Relaxed structures: Pm-3m RbHgF3(100) on Pnma SrZnO2(101)

4 cells of RbHgF3(100) on 2 of SrZnO2(101), with [011] along [010]; the film is strained by +4.1% and −0.8% in the plane and −1.0% along its normal. The learned potential PET-MAD placed the film on the substrate, for up to three pairs of terminations. DFT then relaxed up to 6 Å on each side of the interface, with the rest of the substrate held and the rest of the film rigid, and the same atoms of each slab alone.

The interface (60 F, 20 Hg, 64 O, 20 Rb, 32 Sr and 32 Zn atoms), relaxed in r2SCAN+rVV10:
228
Lattice="6.6658 0 0 0 12.7135 0 0 0 53.76" pbc="T T F"
Sr 0.834 8.679 6.538
Sr 4.166 8.679 6.538
Zn 0.835 2.182 6.687
Zn 4.168 2.182 6.687
O 2.501 3.225 6.711
O 5.834 3.225 6.711
O 2.498 6.949 6.746
O 5.832 6.949 6.746
Sr 0.833 5.063 7.287
Sr 4.166 5.063 7.287
O 2.498 10.3 7.271
O 5.831 10.3 7.271
O 0.831 0.495 7.393
O 4.163 0.495 7.393
Zn 0.832 11.342 7.687
Zn 4.165 11.342 7.687
Zn 2.499 7.295 8.689
Zn 5.832 7.295 8.689
Sr 2.498 0.746 9.181
Sr 5.831 0.746 9.181
O 2.497 5.438 9.234
O 5.83 5.438 9.234
O 0.833 8.13 9.272
O 4.166 8.13 9.272
O 0.832 11.559 9.724
O 4.165 11.559 9.724
O 0.834 2.646 9.809
O 4.167 2.646 9.809
Zn 2.501 3.643 9.945
Zn 5.834 3.643 9.945
Sr 2.499 9.82 10.396
Sr 5.832 9.82 10.396
Sr 0.833 6.057 11.15
Sr 4.166 6.057 11.15
Zn 0.833 12.179 11.648
Zn 4.166 12.179 11.648
O 2.5 0.517 11.826
O 5.833 0.517 11.826
O 2.5 4.284 11.866
O 5.833 4.284 11.866
O 2.5 7.686 12.242
O 5.833 7.686 12.242
O 0.833 10.377 12.382
O 4.166 10.377 12.382
Sr 0.833 2.375 12.464
Sr 4.166 2.375 12.464
Zn 0.833 8.446 12.99
Zn 4.166 8.446 12.99
Zn 2.5 4.743 13.757
Zn 5.833 4.743 13.757
Sr 2.5 10.814 14.283
Sr 5.833 10.814 14.283
O 2.5 2.812 14.365
O 5.833 2.812 14.365
O 0.833 5.503 14.505
O 4.166 5.503 14.505
O 0.833 8.905 14.881
O 4.166 8.905 14.881
O 0.833 12.672 14.921
O 4.166 12.672 14.921
Zn 2.5 1.01 15.099
Zn 5.833 1.01 15.099
Sr 2.5 7.107 15.639
Sr 5.833 7.107 15.639
Sr 0.833 3.444 16.264
Sr 4.166 3.444 16.264
Zn 0.833 9.541 16.803
Zn 4.166 9.541 16.803
O 2.5 1.647 17.021
O 5.833 1.647 17.021
O 2.5 10.593 16.981
O 5.833 10.593 16.981
O 2.5 5.049 17.397
O 5.833 5.049 17.397
O 0.833 7.739 17.537
O 4.166 7.739 17.537
Sr 0.833 12.451 17.619
Sr 4.166 12.451 17.619
Zn 0.833 5.808 18.146
Zn 4.166 5.808 18.146
Zn 2.5 2.105 18.912
Zn 5.833 2.105 18.912
Sr 2.5 8.176 19.439
Sr 5.833 8.176 19.439
O 2.5 0.174 19.521
O 5.833 0.174 19.521
O 0.833 2.865 19.661
O 4.166 2.865 19.661
O 0.833 6.267 20.037
O 4.166 6.267 20.037
O 0.833 10.034 20.077
O 4.166 10.034 20.077
Zn 2.5 11.086 20.255
Zn 5.833 11.086 20.255
Sr 2.499 4.463 20.822
Sr 5.824 4.475 20.787
Sr 0.837 0.835 21.41
Sr 4.161 0.808 21.445
Zn 0.821 6.93 21.927
Zn 4.178 6.897 22.01
O 2.498 7.978 22.11
O 5.837 8.007 22.079
O 5.852 11.689 22.15
O 2.481 11.62 22.179
O 5.833 2.472 22.426
O 2.469 2.492 22.586
O 4.175 5.075 22.748
O 0.8 5.174 22.705
Sr 0.841 9.826 22.685
Sr 4.198 9.812 22.742
Zn 4.213 3.092 23.335
Zn 0.749 3.218 23.307
Zn 2.576 12.233 24.006
Zn 5.795 12.393 23.987
O 4.156 0.621 24.183
Sr 2.462 5.582 24.535
O 6.01 10.387 24.649
O 0.853 0.291 24.652
Sr 5.816 5.507 24.683
O 4.157 7.582 24.748
O 2.906 10.467 24.979
O 0.828 7.676 25.127
O 0.761 3.676 25.155
O 4.142 3.718 25.326
Zn 5.662 8.595 25.262
Zn 2.662 8.55 25.456
Sr 2.44 1.933 25.575
Hg 0.738 10.995 26.151
Sr 6.049 1.867 26.506
Hg 4.024 11.175 26.8
F 3.928 0.908 26.995
F 2.619 6.177 26.95
F 5.741 5.599 27.2
F 5.509 9.147 27.219
Hg 0.613 7.332 27.27
Hg 3.804 4.158 27.381
F 2.33 9.051 27.358
F 5.865 12.162 27.593
F 1.926 11.835 27.715
F 1.456 2.321 27.766
F 5.269 2.769 28.572
Rb 3.892 7.682 29.222
F 0.139 7.45 29.343
F 3.267 4.756 29.368
F 3.991 10.7 29.387
Rb 3.434 0.958 29.531
Rb 0.462 4.404 29.497
Rb 0.24 10.516 29.557
Hg 0.323 1.133 31.561
F 1.99 2.722 31.561
F 5.323 2.722 31.561
Hg 3.656 4.312 31.561
F 1.99 5.901 31.561
F 5.323 5.901 31.561
Hg 0.323 7.49 31.561
F 1.99 9.079 31.561
F 5.323 9.079 31.561
Hg 3.656 10.668 31.561
F 1.99 12.258 31.561
F 5.323 12.258 31.561
F 0.323 1.133 33.803
Rb 3.656 1.133 33.803
Rb 0.323 4.312 33.803
F 3.656 4.312 33.803
F 0.323 7.49 33.803
Rb 3.656 7.49 33.803
Rb 0.323 10.668 33.803
F 3.656 10.668 33.803
Hg 0.323 1.133 36.045
F 1.99 2.722 36.045
F 5.323 2.722 36.045
Hg 3.656 4.312 36.045
F 1.99 5.901 36.045
F 5.323 5.901 36.045
Hg 0.323 7.49 36.045
F 1.99 9.079 36.045
F 5.323 9.079 36.045
Hg 3.656 10.668 36.045
F 1.99 12.258 36.045
F 5.323 12.258 36.045
F 0.323 1.133 38.288
Rb 3.656 1.133 38.288
Rb 0.323 4.312 38.288
F 3.656 4.312 38.288
F 0.323 7.49 38.288
Rb 3.656 7.49 38.288
Rb 0.323 10.668 38.288
F 3.656 10.668 38.288
Hg 0.323 1.133 40.53
F 1.99 2.722 40.53
F 5.323 2.722 40.53
Hg 3.656 4.312 40.53
F 1.99 5.901 40.53
F 5.323 5.901 40.53
Hg 0.323 7.49 40.53
F 1.99 9.079 40.53
F 5.323 9.079 40.53
Hg 3.656 10.668 40.53
F 1.99 12.258 40.53
F 5.323 12.258 40.53
Rb 3.656 1.129 42.651
Rb 0.323 4.307 42.651
Rb 3.656 7.486 42.651
Rb 0.323 10.664 42.651
F 0.33 1.138 42.766
F 3.663 4.316 42.766
F 0.33 7.495 42.766
F 3.663 10.673 42.766
F 1.998 2.715 44.881
F 5.321 2.722 44.879
F 1.988 5.9 44.879
F 5.331 5.894 44.881
F 1.998 9.072 44.881
F 5.321 9.078 44.879
F 1.988 12.257 44.879
F 5.331 12.25 44.881
Hg 0.324 1.134 45.007
Hg 3.656 4.312 45.007
Hg 0.324 7.491 45.007
Hg 3.656 10.669 45.007
Rb 3.661 1.131 46.728
Rb 0.329 4.309 46.728
Rb 3.661 7.487 46.728
Rb 0.329 10.666 46.728
F 0.299 1.143 47.194
F 3.632 4.322 47.194
F 0.299 7.5 47.194
F 3.632 10.679 47.194

The strained slab of Pm-3m RbHgF3(100) alone (60 F, 20 Hg and 20 Rb atoms), relaxed in r2SCAN+rVV10:
100
Lattice="6.6658 0 0 0 12.7135 0 0 0 33.6" pbc="T T F"
F 2.433 2.731 6.743
F 1.516 5.904 6.689
F 2.451 9.071 6.726
F 1.524 12.266 6.693
Hg 0.304 1.153 6.781
Hg 3.652 4.335 6.782
Hg 0.309 7.514 6.778
Hg 3.655 10.685 6.782
F 4.885 5.925 6.917
F 4.878 12.284 6.932
F 5.738 2.742 6.959
F 5.757 9.114 6.956
F 0.588 1.112 9.105
F 3.359 4.399 9.104
F 0.587 7.469 9.104
F 3.353 10.734 9.105
Rb 3.514 1.148 9.195
Rb 0.438 4.367 9.189
Rb 3.514 7.505 9.197
Rb 0.435 10.724 9.197
Hg 0.305 1.173 11.317
F 1.971 2.762 11.317
F 5.304 2.762 11.317
Hg 3.638 4.351 11.317
F 1.971 5.941 11.317
F 5.304 5.941 11.317
Hg 0.305 7.53 11.317
F 1.971 9.119 11.317
F 5.304 9.119 11.317
Hg 3.638 10.708 11.317
F 1.971 12.297 11.317
F 5.304 12.297 11.317
F 0.305 1.173 13.559
Rb 3.638 1.173 13.559
Rb 0.305 4.351 13.559
F 3.638 4.351 13.559
F 0.305 7.53 13.559
Rb 3.638 7.53 13.559
Rb 0.305 10.708 13.559
F 3.638 10.708 13.559
Hg 0.305 1.173 15.801
F 1.971 2.762 15.801
F 5.304 2.762 15.801
Hg 3.638 4.351 15.801
F 1.971 5.941 15.801
F 5.304 5.941 15.801
Hg 0.305 7.53 15.801
F 1.971 9.119 15.801
F 5.304 9.119 15.801
Hg 3.638 10.708 15.801
F 1.971 12.297 15.801
F 5.304 12.297 15.801
F 0.305 1.173 18.044
Rb 3.638 1.173 18.044
Rb 0.305 4.351 18.044
F 3.638 4.351 18.044
F 0.305 7.53 18.044
Rb 3.638 7.53 18.044
Rb 0.305 10.708 18.044
F 3.638 10.708 18.044
Hg 0.305 1.173 20.286
F 1.971 2.762 20.286
F 5.304 2.762 20.286
Hg 3.638 4.351 20.286
F 1.971 5.941 20.286
F 5.304 5.941 20.286
Hg 0.305 7.53 20.286
F 1.971 9.119 20.286
F 5.304 9.119 20.286
Hg 3.638 10.708 20.286
F 1.971 12.297 20.286
F 5.304 12.297 20.286
Rb 3.638 1.169 22.406
Rb 0.305 4.347 22.406
Rb 3.638 7.525 22.406
Rb 0.305 10.704 22.406
F 0.312 1.178 22.522
F 3.645 4.356 22.522
F 0.312 7.535 22.522
F 3.645 10.713 22.522
F 1.98 2.755 24.636
F 5.303 2.761 24.635
F 1.97 5.94 24.635
F 5.312 5.933 24.636
F 1.98 9.112 24.636
F 5.303 9.118 24.635
F 1.97 12.297 24.635
F 5.312 12.29 24.636
Hg 0.305 1.174 24.763
Hg 3.638 4.352 24.763
Hg 0.305 7.531 24.763
Hg 3.638 10.709 24.763
Rb 3.643 1.17 26.484
Rb 0.31 4.348 26.484
Rb 3.643 7.527 26.484
Rb 0.31 10.705 26.484
F 0.28 1.183 26.95
F 3.613 4.362 26.95
F 0.28 7.54 26.95
F 3.613 10.718 26.95

The interface (60 F, 20 Hg, 64 O, 20 Rb, 32 Sr and 32 Zn atoms), relaxed in r2SCAN+rVV10:
228
Lattice="6.6658 0 0 0 12.7135 0 0 0 56" pbc="T T F"
Zn 2.499 7.335 7.557
Zn 5.832 7.335 7.557
O 0.833 8.261 7.939
O 4.165 8.261 7.939
Sr 2.501 0.733 8.093
Sr 5.834 0.733 8.093
O 2.498 5.578 8.119
O 5.83 5.578 8.119
O 0.834 2.609 8.435
O 4.167 2.609 8.435
Zn 2.501 3.741 8.529
Zn 5.833 3.741 8.529
O 0.833 11.755 8.459
O 4.166 11.755 8.459
Sr 2.499 9.907 9.088
Sr 5.832 9.907 9.088
Sr 0.833 6.048 9.903
Sr 4.165 6.048 9.903
Zn 0.834 12.215 10.417
Zn 4.167 12.215 10.417
O 2.5 0.562 10.613
O 5.833 0.562 10.613
O 2.498 4.25 10.59
O 5.83 4.25 10.59
O 2.5 7.744 10.941
O 5.833 7.744 10.941
O 0.832 10.414 11.076
O 4.165 10.414 11.076
Sr 0.833 2.432 11.177
Sr 4.165 2.432 11.177
Zn 0.834 8.497 11.664
Zn 4.167 8.497 11.664
Zn 2.5 4.743 12.461
Zn 5.833 4.743 12.461
Sr 2.5 10.814 12.988
Sr 5.833 10.814 12.988
O 2.5 2.812 13.07
O 5.833 2.812 13.07
O 0.833 5.503 13.21
O 4.166 5.503 13.21
O 0.833 8.905 13.586
O 4.166 8.905 13.586
O 0.833 12.672 13.626
O 4.166 12.672 13.626
Zn 2.5 1.01 13.804
Zn 5.833 1.01 13.804
Sr 2.5 7.107 14.344
Sr 5.833 7.107 14.344
Sr 0.833 3.444 14.968
Sr 4.166 3.444 14.968
Zn 0.833 9.541 15.508
Zn 4.166 9.541 15.508
O 2.5 1.647 15.726
O 5.833 1.647 15.726
O 2.5 10.593 15.686
O 5.833 10.593 15.686
O 2.5 5.049 16.102
O 5.833 5.049 16.102
O 0.833 7.739 16.242
O 4.166 7.739 16.242
Sr 0.833 12.451 16.324
Sr 4.166 12.451 16.324
Zn 0.833 5.808 16.85
Zn 4.166 5.808 16.85
Zn 2.5 2.105 17.617
Zn 5.833 2.105 17.617
Sr 2.5 8.176 18.143
Sr 5.833 8.176 18.143
O 2.5 0.174 18.225
O 5.833 0.174 18.225
O 0.833 2.865 18.365
O 4.166 2.865 18.365
O 0.833 6.267 18.741
O 4.166 6.267 18.741
O 0.833 10.034 18.781
O 4.166 10.034 18.781
Zn 2.5 11.086 18.959
Zn 5.833 11.086 18.959
Sr 2.5 4.469 19.499
Sr 5.833 4.469 19.499
Sr 0.833 0.806 20.123
Sr 4.166 0.806 20.123
Zn 0.833 6.903 20.663
Zn 4.166 6.903 20.663
O 2.5 7.955 20.841
O 5.833 7.955 20.841
O 2.5 11.722 20.881
O 5.833 11.722 20.881
O 2.5 2.411 21.257
O 5.833 2.411 21.257
O 0.833 5.101 21.397
O 4.166 5.101 21.397
Sr 0.833 9.813 21.479
Sr 4.166 9.813 21.479
Zn 0.841 3.176 21.985
Zn 4.156 3.177 22.01
Zn 5.823 12.148 22.787
Zn 2.505 12.186 22.767
Sr 2.498 5.55 23.287
Sr 5.833 5.555 23.261
O 2.499 10.265 23.345
O 5.827 10.228 23.421
O 0.84 0.217 23.506
O 4.156 0.233 23.508
O 0.867 3.625 23.866
O 4.127 3.629 23.914
O 0.842 7.428 23.898
O 4.188 7.381 23.866
Zn 5.83 8.413 24.102
Zn 2.54 8.46 24.101
Sr 5.833 1.828 24.519
Sr 2.495 1.868 24.687
Sr 0.846 10.832 25.257
Sr 4.165 10.811 25.331
Zn 0.715 4.3 25.755
O 5.831 5.41 25.772
Zn 4.246 4.246 25.875
O 2.596 9.042 25.954
O 2.471 5.255 26.07
O 5.825 9.071 26.128
O 5.839 12.549 26.214
O 4.304 2.388 26.506
O 0.79 2.541 26.505
O 2.402 12.502 26.489
Sr 4.23 7.111 26.63
Sr 0.956 7.432 26.655
Zn 0.649 0.751 27.061
Zn 4.248 0.493 27.162
F 4.371 11.224 28.131
F 4.338 4.815 28.151
Hg 5.536 2.741 28.286
Hg 2.093 4.781 28.275
Hg 5.565 9.354 28.321
F 2.61 7.114 28.384
F 5.995 7.061 28.413
F 1.156 9.537 28.466
Hg 2.085 11.595 28.451
F 0.392 0.724 29.016
F 3.622 0.888 28.964
F 0.466 3.912 29.353
F 5.103 2.59 30.544
F 5.103 9.156 30.465
F 2.432 5.346 30.556
F 1.952 11.346 30.572
Rb 5.296 5.549 30.705
Rb 2.14 2.303 30.841
Rb 2.176 8.484 30.753
Rb 5.334 12.081 30.765
F 0.388 0.763 32.751
F 3.721 0.763 32.751
Hg 5.388 2.352 32.751
F 0.388 3.942 32.751
F 3.721 3.942 32.751
Hg 2.055 5.531 32.751
F 0.388 7.12 32.751
F 3.721 7.12 32.751
Hg 5.388 8.709 32.751
F 0.388 10.298 32.751
F 3.721 10.298 32.751
Hg 2.055 11.887 32.751
Rb 2.055 2.352 34.993
F 5.388 2.352 34.993
F 2.055 5.531 34.993
Rb 5.388 5.531 34.993
Rb 2.055 8.709 34.993
F 5.388 8.709 34.993
F 2.055 11.887 34.993
Rb 5.388 11.887 34.993
F 0.388 0.763 37.236
F 3.721 0.763 37.236
Hg 5.388 2.352 37.236
F 0.388 3.942 37.236
F 3.721 3.942 37.236
Hg 2.055 5.531 37.236
F 0.388 7.12 37.236
F 3.721 7.12 37.236
Hg 5.388 8.709 37.236
F 0.388 10.298 37.236
F 3.721 10.298 37.236
Hg 2.055 11.887 37.236
Rb 2.055 2.352 39.478
F 5.388 2.352 39.478
F 2.055 5.531 39.478
Rb 5.388 5.531 39.478
Rb 2.055 8.709 39.478
F 5.388 8.709 39.478
F 2.055 11.887 39.478
Rb 5.388 11.887 39.478
F 0.388 0.763 41.72
F 3.721 0.763 41.72
Hg 5.388 2.352 41.72
F 0.388 3.942 41.72
F 3.721 3.942 41.72
Hg 2.055 5.531 41.72
F 0.388 7.12 41.72
F 3.721 7.12 41.72
Hg 5.388 8.709 41.72
F 0.388 10.298 41.72
F 3.721 10.298 41.72
Hg 2.055 11.887 41.72
Rb 2.054 2.348 43.84
Rb 5.387 5.526 43.84
Rb 2.054 8.705 43.84
Rb 5.387 11.883 43.84
F 5.395 2.357 43.956
F 2.062 5.536 43.956
F 5.395 8.714 43.956
F 2.062 11.892 43.956
F 0.387 0.762 46.069
F 3.729 0.756 46.071
F 0.396 3.934 46.071
F 3.72 3.941 46.069
F 0.387 7.119 46.069
F 3.729 7.113 46.071
F 0.396 10.291 46.071
F 3.72 10.298 46.069
Hg 5.388 2.353 46.197
Hg 2.055 5.532 46.197
Hg 5.388 8.71 46.197
Hg 2.055 11.888 46.197
Rb 2.06 2.35 47.918
Rb 5.393 5.528 47.918
Rb 2.06 8.706 47.918
Rb 5.393 11.885 47.918
F 5.363 2.363 48.384
F 2.03 5.541 48.384
F 5.363 8.719 48.384
F 2.03 11.898 48.384

The interface (60 F, 20 Hg, 64 O, 20 Rb, 32 Sr and 32 Zn atoms), relaxed in r2SCAN+rVV10:
228
Lattice="6.6658 0 0 0 12.7135 0 0 0 56" pbc="T T F"
Zn 2.499 7.335 7.291
Zn 5.832 7.335 7.291
O 0.833 8.261 7.674
O 4.165 8.261 7.674
Sr 2.501 0.733 7.828
Sr 5.834 0.733 7.828
O 2.498 5.578 7.853
O 5.83 5.578 7.853
O 0.834 2.609 8.17
O 4.167 2.609 8.17
O 0.833 11.755 8.193
O 4.166 11.755 8.193
Zn 2.501 3.741 8.264
Zn 5.833 3.741 8.264
Sr 2.499 9.907 8.822
Sr 5.832 9.907 8.822
Sr 0.833 6.048 9.638
Sr 4.165 6.048 9.638
Zn 0.834 12.215 10.152
Zn 4.167 12.215 10.152
O 2.5 0.562 10.348
O 5.833 0.562 10.348
O 2.498 4.25 10.324
O 5.83 4.25 10.324
O 2.5 7.744 10.675
O 5.833 7.744 10.675
O 0.832 10.414 10.811
O 4.165 10.414 10.811
Sr 0.833 2.432 10.911
Sr 4.165 2.432 10.911
Zn 0.834 8.497 11.398
Zn 4.167 8.497 11.398
Zn 2.5 4.743 12.196
Zn 5.833 4.743 12.196
Sr 2.5 10.814 12.722
Sr 5.833 10.814 12.722
O 2.5 2.812 12.804
O 5.833 2.812 12.804
O 0.833 5.503 12.944
O 4.166 5.503 12.944
O 0.833 8.905 13.32
O 4.166 8.905 13.32
O 0.833 12.672 13.36
O 4.166 12.672 13.36
Zn 2.5 1.01 13.538
Zn 5.833 1.01 13.538
Sr 2.5 7.107 14.078
Sr 5.833 7.107 14.078
Sr 0.833 3.444 14.702
Sr 4.166 3.444 14.702
Zn 0.833 9.541 15.242
Zn 4.166 9.541 15.242
O 2.5 10.593 15.42
O 5.833 10.593 15.42
O 2.5 1.647 15.46
O 5.833 1.647 15.46
O 2.5 5.049 15.836
O 5.833 5.049 15.836
O 0.833 7.739 15.976
O 4.166 7.739 15.976
Sr 0.833 12.451 16.058
Sr 4.166 12.451 16.058
Zn 0.833 5.808 16.585
Zn 4.166 5.808 16.585
Zn 2.5 2.105 17.351
Zn 5.833 2.105 17.351
Sr 2.5 8.176 17.878
Sr 5.833 8.176 17.878
O 2.5 0.174 17.96
O 5.833 0.174 17.96
O 0.833 2.865 18.1
O 4.166 2.865 18.1
O 0.833 6.267 18.475
O 4.166 6.267 18.475
O 0.833 10.034 18.515
O 4.166 10.034 18.515
Zn 2.5 11.086 18.694
Zn 5.833 11.086 18.694
Sr 2.5 4.469 19.233
Sr 5.833 4.469 19.233
Sr 0.833 0.806 19.858
Sr 4.166 0.806 19.858
Zn 0.833 6.903 20.397
Zn 4.166 6.903 20.397
O 2.5 7.955 20.576
O 5.833 7.955 20.576
O 2.5 11.722 20.616
O 5.833 11.722 20.616
O 2.5 2.411 20.992
O 5.833 2.411 20.992
O 0.833 5.101 21.132
O 4.166 5.101 21.132
Sr 0.833 9.813 21.214
Sr 4.166 9.813 21.214
Zn 0.834 3.174 21.731
Zn 4.164 3.174 21.744
Zn 2.502 12.167 22.514
Zn 5.83 12.158 22.518
Sr 2.498 5.522 23.019
Sr 5.831 5.522 23.023
O 2.504 10.24 23.112
O 5.831 10.23 23.133
O 0.834 0.197 23.252
O 4.164 0.195 23.262
O 4.151 3.646 23.638
O 0.842 3.656 23.609
O 0.832 7.388 23.624
O 4.166 7.371 23.615
Zn 2.505 8.444 23.827
Zn 5.826 8.434 23.853
Sr 5.827 1.834 24.344
Sr 2.491 1.847 24.366
Sr 0.833 10.822 25.034
Sr 4.169 10.778 25.041
Zn 0.811 4.245 25.564
Zn 4.172 4.179 25.623
O 5.823 5.332 25.694
O 2.492 5.315 25.801
O 5.805 8.947 25.825
O 2.523 8.97 25.762
O 5.889 12.452 26.147
O 4.154 2.348 26.209
O 0.769 2.449 26.158
Sr 4.151 7.158 26.178
Sr 0.839 7.295 26.199
O 2.485 12.409 26.212
Zn 4.181 0.521 26.759
Zn 0.855 0.683 26.773
F 4.608 6.232 28.518
F 1.327 7.813 28.572
Rb 5.483 2.628 28.663
F 4.432 12.664 28.717
F 1.107 1.074 28.765
Rb 2.053 5.012 28.762
Rb 5.343 8.874 28.931
Rb 2.043 11.276 28.867
F 3.476 3.44 30.479
F 0.161 4.139 30.539
F 3.482 9.796 30.637
F 0.101 10.438 30.597
Hg 1.679 2.028 30.734
Hg 4.988 5.464 30.661
Hg 1.67 8.394 30.724
Hg 5.012 11.932 30.762
F 3.024 6.522 31.054
F 6.351 7.322 31.081
F 3.007 0.191 31.25
F 6.371 1.018 31.273
F 1.785 2.54 32.913
F 5.056 5.141 32.894
F 1.726 8.762 32.906
F 5.11 11.399 32.925
Rb 4.709 2.277 33.098
Rb 1.387 5.34 33.069
Rb 4.76 8.575 33.092
Rb 1.384 11.65 33.111
F 3.166 0.602 35.13
F 6.499 0.602 35.13
Hg 1.499 2.191 35.13
F 3.166 3.781 35.13
F 6.499 3.781 35.13
Hg 4.832 5.37 35.13
F 3.166 6.959 35.13
F 6.499 6.959 35.13
Hg 1.499 8.548 35.13
F 3.166 10.137 35.13
F 6.499 10.137 35.13
Hg 4.832 11.726 35.13
F 1.499 2.191 37.372
Rb 4.832 2.191 37.372
Rb 1.499 5.37 37.372
F 4.832 5.37 37.372
F 1.499 8.548 37.372
Rb 4.832 8.548 37.372
Rb 1.499 11.726 37.372
F 4.832 11.726 37.372
F 3.166 0.602 39.614
F 6.499 0.602 39.614
Hg 1.499 2.191 39.614
F 3.166 3.781 39.614
F 6.499 3.781 39.614
Hg 4.832 5.37 39.614
F 3.166 6.959 39.614
F 6.499 6.959 39.614
Hg 1.499 8.548 39.614
F 3.166 10.137 39.614
F 6.499 10.137 39.614
Hg 4.832 11.726 39.614
F 1.499 2.191 41.856
Rb 4.832 2.191 41.856
Rb 1.499 5.37 41.856
F 4.832 5.37 41.856
F 1.499 8.548 41.856
Rb 4.832 8.548 41.856
Rb 1.499 11.726 41.856
F 4.832 11.726 41.856
F 3.166 0.602 44.099
F 6.499 0.602 44.099
Hg 1.499 2.191 44.099
F 3.166 3.781 44.099
F 6.499 3.781 44.099
Hg 4.832 5.37 44.099
F 3.166 6.959 44.099
F 6.499 6.959 44.099
Hg 1.499 8.548 44.099
F 3.166 10.137 44.099
F 6.499 10.137 44.099
Hg 4.832 11.726 44.099
F 1.505 2.189 46.322
F 4.838 5.367 46.322
F 1.505 8.546 46.322
F 4.838 11.724 46.322
Rb 4.836 2.187 46.41
Rb 1.503 5.365 46.41
Rb 4.836 8.544 46.41
Rb 1.503 11.722 46.41
F 3.171 0.6 48.524
F 6.496 0.599 48.523
F 3.163 3.777 48.523
F 6.504 3.779 48.524
F 3.171 6.957 48.524
F 6.496 6.956 48.523
F 3.163 10.134 48.523
F 6.504 10.135 48.524
Hg 1.498 2.188 48.599
Hg 4.831 5.367 48.599
Hg 1.498 8.545 48.599
Hg 4.831 11.723 48.599

The strained slab of Pm-3m RbHgF3(100) alone (60 F, 20 Hg and 20 Rb atoms), relaxed in r2SCAN+rVV10:
100
Lattice="6.6658 0 0 0 12.7135 0 0 0 33.6" pbc="T T F"
F 1.306 1.797 6.774
F 4.647 5.705 6.769
F 1.339 8.235 6.763
F 4.657 12.047 6.772
Rb 5.157 2.103 7.124
Rb 1.823 5.449 7.146
Rb 5.177 8.469 7.131
Rb 1.836 11.747 7.117
F 3.439 3.571 8.784
F 0.113 3.951 8.78
F 3.466 9.919 8.795
F 0.112 10.318 8.807
Hg 1.598 2.151 8.922
Hg 4.938 5.362 8.919
Hg 1.618 8.529 8.923
Hg 4.938 11.732 8.928
F 3.06 0.383 9.285
F 6.391 0.79 9.31
F 3.101 6.774 9.296
F 6.453 7.099 9.259
F 1.694 2.432 11.139
F 5.016 5.107 11.137
F 1.659 8.783 11.139
F 5.006 11.452 11.142
Rb 4.763 2.187 11.272
Rb 1.45 5.348 11.263
Rb 4.798 8.537 11.254
Rb 1.433 11.704 11.27
F 3.196 0.587 13.368
F 6.529 0.587 13.368
Hg 1.529 2.176 13.368
F 3.196 3.766 13.368
F 6.529 3.766 13.368
Hg 4.862 5.355 13.368
F 3.196 6.944 13.368
F 6.529 6.944 13.368
Hg 1.529 8.533 13.368
F 3.196 10.123 13.368
F 6.529 10.123 13.368
Hg 4.862 11.712 13.368
F 1.529 2.176 15.61
Rb 4.862 2.176 15.61
Rb 1.529 5.355 15.61
F 4.862 5.355 15.61
F 1.529 8.533 15.61
Rb 4.862 8.533 15.61
Rb 1.529 11.712 15.61
F 4.862 11.712 15.61
F 3.196 0.587 17.852
F 6.529 0.587 17.852
Hg 1.529 2.176 17.852
F 3.196 3.766 17.852
F 6.529 3.766 17.852
Hg 4.862 5.355 17.852
F 3.196 6.944 17.852
F 6.529 6.944 17.852
Hg 1.529 8.533 17.852
F 3.196 10.123 17.852
F 6.529 10.123 17.852
Hg 4.862 11.712 17.852
F 1.529 2.176 20.095
Rb 4.862 2.176 20.095
Rb 1.529 5.355 20.095
F 4.862 5.355 20.095
F 1.529 8.533 20.095
Rb 4.862 8.533 20.095
Rb 1.529 11.712 20.095
F 4.862 11.712 20.095
F 3.196 0.587 22.337
F 6.529 0.587 22.337
Hg 1.529 2.176 22.337
F 3.196 3.766 22.337
F 6.529 3.766 22.337
Hg 4.862 5.355 22.337
F 3.196 6.944 22.337
F 6.529 6.944 22.337
Hg 1.529 8.533 22.337
F 3.196 10.123 22.337
F 6.529 10.123 22.337
Hg 4.862 11.712 22.337
F 1.535 2.174 24.56
Rb 4.866 2.172 24.648
Rb 1.533 5.351 24.648
F 4.867 5.353 24.56
F 1.535 8.531 24.56
Rb 4.866 8.529 24.648
Rb 1.533 11.707 24.648
F 4.867 11.709 24.56
F 3.201 0.585 26.762
F 6.526 0.584 26.761
Hg 1.528 2.173 26.837
F 3.192 3.762 26.761
F 6.534 3.764 26.762
Hg 4.861 5.352 26.837
F 3.201 6.942 26.762
F 6.526 6.941 26.761
Hg 1.528 8.53 26.837
F 3.192 10.119 26.761
F 6.534 10.12 26.762
Hg 4.861 11.709 26.837
